Relaxed crystal structures

Sn2Te3 (P4/nmm), relaxed in r2SCAN+rVV10:
{"group": "P4/nmm", "origin": 2, "cell": {"a": 4.395, "c": 16.404}, "sites": [["Sn", "2c", 0.25, 0.25, 0.1001], ["Sn", "2c", 0.25, 0.25, 0.7024], ["Te", "2c", 0.25, 0.25, 0.2852], ["Te", "2c", 0.25, 0.25, 0.5135], ["Te", "2c", 0.25, 0.25, 0.9023]]}

Cu3HgTe2 (C2/m), relaxed in r2SCAN+rVV10:
{"group": "C2/m", "cell": {"a": 15.318, "b": 3.871, "c": 10.342, "beta": 120.98}, "sites": [["Cu", "4i", 0.902, 0, 0.4184], ["Cu", "4i", 0.7045, 0, 0.5345], ["Cu", "4i", 0.5155, 0, 0.3919], ["Hg", "4i", 0.6024, 0, 1.0198], ["Te", "4i", 0.8991, 0, 0.6763], ["Te", "4i", 0.6802, 0, 0.7701]]}
